Relaxed structures: P-3m1 MgI2(0001) on R-3m Bi2Se3(0001)

1 cell of MgI2(0001) on 1 of Bi2Se3(0001), with [1-210] along [1-210]; the film is strained by −0.2% and −0.2% in the plane and +0.3% along its normal. The learned potential PET-MAD placed the film on the substrate, for up to three pairs of terminations. DFT then relaxed up to 6 Å on each side of the interface, with the rest of the substrate held and the rest of the film rigid, and the same atoms of each slab alone.

The interface (6 Bi, 6 I, 3 Mg and 9 Se atoms), relaxed in r2SCAN+rVV10:
24
Lattice="4.1476 0 0 -2.0738 3.5919 0 0 0 60.48" pbc="T T F"
Se 0.008 0.007 6.927
Bi 2.08 1.204 8.466
Se 0.005 2.398 10.402
Bi 0 0 12.321
Se 2.074 1.197 13.88
Se 0 2.395 16.627
Bi 0 0 18.185
Se 2.074 1.197 20.121
Bi 0 2.395 22.056
Se 0 0 23.615
Se 2.074 1.197 26.362
Bi 0 2.395 27.92
Se -2.073 3.591 29.851
Bi 2.074 1.194 31.775
Se 0.002 2.391 33.32
I -2.067 3.587 36.533
Mg 0.008 2.389 38.2
I 2.083 1.191 39.869
I -2.034 3.584 43.393
Mg 0.04 2.387 45.064
I 2.114 1.19 46.735
I -2.033 3.58 50.259
Mg 0.042 2.381 51.921
I 2.115 1.186 53.578

The strained slab of P-3m1 MgI2(0001) alone (6 I and 3 Mg atoms), relaxed in r2SCAN+rVV10:
9
Lattice="4.1476 0 0 -2.0738 3.5919 0 0 0 30.24" pbc="T T F"
I -2.029 3.587 6.605
Mg 0.043 2.391 8.265
I 2.118 1.193 9.93
I -2.025 3.583 13.45
Mg 0.049 2.386 15.121
I 2.123 1.189 16.792
I -2.024 3.579 20.316
Mg 0.051 2.38 21.978
I 2.124 1.185 23.635
